Relaxed structures: P4/nmm ThOSe(001) on Pm-3m BaSnO3(100)

1 cell of ThOSe(001) on 1 of BaSnO3(100), with [010] along [010]; the film is strained by +2.3% and +2.3% in the plane and −2.1% along its normal. The learned potential PET-MAD placed the film on the substrate, for up to three pairs of terminations. DFT then relaxed up to 6 Å on each side of the interface, with the rest of the substrate held and the rest of the film rigid, and the same atoms of each slab alone.

The interface (5 Ba, 23 O, 8 Se, 5 Sn and 8 Th atoms), relaxed in r2SCAN+rVV10:
49
Lattice="4.1233 0 0 0 4.1233 0 0 0 60.48" pbc="T T F"
O 2.059 2.06 6.902
Ba 0.001 4.122 7.026
Sn 2.061 2.059 8.941
O 0 2.06 8.962
O 2.062 4.122 8.962
O 2.061 2.062 11.011
Ba 4.121 4.12 11.04
O 2.062 0 13.075
O 0 2.062 13.075
Sn 2.062 2.062 13.075
Ba 0 0 15.136
O 2.062 2.062 15.136
O 2.062 0 17.198
O 0 2.062 17.198
Sn 2.062 2.062 17.198
Ba 0 0 19.26
O 2.062 2.062 19.26
O 2.062 0 21.321
O 0.001 2.062 21.321
Sn 2.062 2.062 21.31
Ba 0.002 0.001 23.419
O 2.063 2.062 23.367
O 2.063 0.001 25.443
O 0.002 2.062 25.443
Sn 2.064 2.063 25.384
Se 2.073 2.067 28.181
Th 0.013 0.006 29.318
O 2.074 0.006 30.603
O 0.012 2.068 30.603
Th 2.075 2.068 31.876
Se 0.013 0.006 33.057
Se 2.076 2.067 34.982
Th 0.014 0.005 36.177
O 2.076 0.005 37.467
O 0.014 2.067 37.464
Th 2.076 2.067 38.752
Se 0.013 0.006 39.948
Se 2.076 2.067 41.872
Th 0.014 0.005 43.067
O 2.076 0.005 44.357
O 0.014 2.067 44.355
Th 2.076 2.067 45.643
Se 0.013 0.006 46.838
Se 2.076 2.067 48.763
Th 0.013 0.006 49.937
O 2.077 0.004 51.212
O 0.016 2.068 51.211
Th 2.073 2.066 52.454
Se 0.008 0.01 53.703

The strained slab of P4/nmm ThOSe(001) alone (8 O, 8 Se and 8 Th atoms), relaxed in r2SCAN+rVV10:
24
Lattice="4.1233 0 0 0 4.1233 0 0 0 40.32" pbc="T T F"
Se 2.086 2.074 7.308
Th 0.023 0.012 8.584
O 2.086 0.012 9.853
O 0.024 2.074 9.853
Th 2.086 2.073 11.125
Se 0.024 0.012 12.306
Se 2.086 2.073 14.23
Th 0.025 0.011 15.425
O 2.086 0.01 16.716
O 0.024 2.072 16.713
Th 2.086 2.072 18.001
Se 0.024 0.012 19.196
Se 2.086 2.073 21.121
Th 0.025 0.011 22.316
O 2.086 0.01 23.606
O 0.024 2.072 23.603
Th 2.086 2.072 24.891
Se 0.024 0.012 26.087
Se 2.086 2.073 28.011
Th 0.023 0.011 29.185
O 2.088 0.009 30.461
O 0.027 2.074 30.46
Th 2.083 2.072 31.703
Se 0.019 0.016 32.952

The interface (5 Ba, 23 O, 8 Se, 5 Sn and 8 Th atoms), relaxed in r2SCAN+rVV10:
49
Lattice="4.1233 0 0 0 4.1233 0 0 0 60.48" pbc="T T F"
Sn 2.06 2.06 6.67
O 4.122 2.059 6.651
O 2.064 4.122 6.651
Ba 4.122 4.12 8.642
O 2.062 2.061 8.696
O 0.001 2.061 10.752
Sn 2.062 2.06 10.758
O 2.064 4.122 10.753
Ba 0 0 12.813
O 2.062 2.062 12.813
O 2.062 0 14.874
O 0 2.062 14.874
Sn 2.062 2.062 14.874
Ba 0 0 16.936
O 2.062 2.062 16.936
O 2.062 0 18.997
O 0 2.062 18.997
Sn 2.062 2.062 18.997
Ba 0.001 4.122 21.032
O 2.062 2.061 21.056
O 0.002 2.06 23.092
Sn 2.063 2.06 23.132
O 2.063 4.121 23.092
Ba 0.001 4.121 25.008
O 2.064 2.058 25.181
Se 0.038 4.073 28.318
Th 2.098 2.011 29.511
O 0.039 2.011 30.787
O 2.1 4.072 30.787
Th 0.038 4.072 32.058
Se 2.101 2.01 33.239
Se 0.04 4.071 35.163
Th 2.102 2.009 36.358
O 0.04 2.009 37.648
O 2.101 4.07 37.646
Th 0.04 4.07 38.934
Se 2.101 2.01 40.129
Se 0.04 4.071 42.054
Th 2.102 2.009 43.249
O 0.04 2.009 44.539
O 2.101 4.07 44.536
Th 0.04 4.07 45.824
Se 2.101 2.01 47.02
Se 0.04 4.071 48.944
Th 2.1 2.009 50.118
O 0.041 2.008 51.394
O 2.104 4.072 51.392
Th 0.037 4.07 52.636
Se 2.096 2.014 53.885
